Relaxed structures: Y5CuGa4

Films of Y5CuGa4 with (110) faces were cut to different thicknesses. Each has the bulk's composition, and bare surfaces. The in-plane lattice was held at the bulk's, and all atoms relaxed.

The (110) surface of Y5CuGa4 (P4/mmm), 4.9 Å film, relaxed in r2SCAN:
20
Lattice="18.0517 0 0 0 4.9735 0 0 0 15.4589" pbc="T T F"
Y 3.52 2.487 6.21
Y 14.531 2.487 6.21
Y 0 2.487 6.306
Y 7.164 2.487 6.46
Y 10.888 2.487 6.46
Ga 1.8 0 6.631
Ga 16.252 0 6.631
Ga 5.262 0 6.68
Ga 12.79 0 6.68
Cu 9.026 0 7.03
Cu 9.026 2.487 8.429
Ga 1.8 2.487 8.828
Ga 5.262 2.487 8.779
Ga 12.79 2.487 8.779
Ga 16.252 2.487 8.828
Y 7.164 0 8.999
Y 10.888 0 8.999
Y 0 0 9.153
Y 3.52 0 9.249
Y 14.531 0 9.249

The (110) surface of Y5CuGa4 (P4/mmm), 4.9 Å film, relaxed in PBEsol:
20
Lattice="17.8296 0 0 0 4.9179 0 0 0 15.4589" pbc="T T F"
Y 3.484 2.459 6.195
Y 14.346 2.459 6.195
Y 0 2.459 6.324
Y 7.074 2.459 6.472
Y 10.756 2.459 6.472
Ga 1.807 0 6.674
Ga 5.17 0 6.702
Ga 12.659 0 6.702
Ga 16.023 0 6.674
Cu 8.915 0 7.025
Cu 8.915 2.459 8.433
Ga 1.807 2.459 8.785
Ga 5.17 2.459 8.757
Ga 12.659 2.459 8.757
Ga 16.023 2.459 8.785
Y 7.074 0 8.987
Y 10.756 0 8.987
Y 0 0 9.135
Y 3.484 0 9.264
Y 14.346 0 9.264

The (110) surface of Y5CuGa4 (P4/mmm), 7.4 Å film, relaxed in r2SCAN:
30
Lattice="18.0517 0 0 0 4.9735 0 0 0 17.9177" pbc="T T F"
Ga 1.755 0 6.341
Ga 16.296 0 6.341
Y 0 2.487 6.288
Ga 5.403 0 6.475
Ga 12.648 0 6.475
Y 3.568 2.487 6.456
Y 7.251 2.487 6.51
Y 10.8 2.487 6.51
Y 14.484 2.487 6.456
Cu 9.026 0 6.754
Y 0 0 8.959
Y 3.58 0 8.959
Y 7.317 0 8.959
Y 10.735 0 8.959
Y 14.472 0 8.959
Ga 1.724 2.487 8.959
Ga 5.45 2.487 8.959
Cu 9.026 2.487 8.959
Ga 12.602 2.487 8.959
Ga 16.328 2.487 8.959
Cu 9.026 0 11.163
Ga 5.403 0 11.443
Ga 12.648 0 11.443
Y 7.251 2.487 11.408
Y 10.8 2.487 11.408
Y 3.568 2.487 11.462
Y 14.484 2.487 11.462
Ga 1.755 0 11.576
Ga 16.296 0 11.576
Y 0 2.487 11.63

The (110) surface of Y5CuGa4 (P4/mmm), 7.4 Å film, relaxed in PBEsol:
30
Lattice="17.8296 0 0 0 4.9179 0 0 0 17.9177" pbc="T T F"
Y 0 2.459 6.315
Ga 1.737 0 6.392
Ga 16.092 0 6.392
Ga 5.324 0 6.515
Ga 12.505 0 6.515
Y 3.522 2.459 6.489
Y 7.165 2.459 6.538
Y 10.665 2.459 6.538
Y 14.307 2.459 6.489
Cu 8.915 0 6.779
Y 0 0 8.959
Y 3.525 0 8.959
Y 7.22 0 8.959
Y 10.61 0 8.959
Y 14.304 0 8.959
Ga 1.696 2.459 8.959
Ga 5.376 2.459 8.959
Cu 8.915 2.459 8.959
Ga 12.454 2.459 8.959
Ga 16.133 2.459 8.959
Cu 8.915 0 11.139
Ga 5.324 0 11.403
Ga 12.505 0 11.403
Y 3.522 2.459 11.429
Y 7.165 2.459 11.379
Y 10.665 2.459 11.379
Y 14.307 2.459 11.429
Ga 1.737 0 11.526
Ga 16.092 0 11.526
Y 0 2.459 11.602
